Relaxed crystal structures

Sr2Ca2Bi2O (I4/mmm), relaxed in r2SCAN+rVV10:
{"group": "I4/mmm", "cell": {"a": 4.817, "c": 17.079}, "sites": [["Sr", "4e", 0, 0, 0.1641], ["Ca", "4c", 0, 0.5, 0], ["Bi", "4e", 0, 0, 0.3653], ["O", "2a", 0, 0, 0]]}

Sr4CoNbO8 (Cmmm), relaxed in r2SCAN+rVV10:
{"group": "Cmmm", "cell": {"a": 5.429, "b": 12.639, "c": 5.412}, "sites": [["Sr", "4i", 0, 0.3514, 0], ["Sr", "4j", 0, 0.1443, 0.5], ["Co", "2a", 0, 0, 0], ["Nb", "2c", 0.5, 0, 0.5], ["O", "4i", 0, 0.1576, 0], ["O", "4j", 0, 0.3394, 0.5], ["O", "8o", 0.2459, 0, 0.2458]]}

Sr2CeTi2O7 (I4/mmm), relaxed in r2SCAN+rVV10:
{"group": "I4/mmm", "cell": {"a": 3.897, "c": 20.279}, "sites": [["Sr", "4e", 0, 0, 0.1846], ["Ce", "2a", 0, 0, 0], ["Ti", "4e", 0, 0, 0.4022], ["O", "2b", 0, 0, 0.5], ["O", "4e", 0, 0, 0.3054], ["O", "8g", 0, 0.5, 0.0927]]}
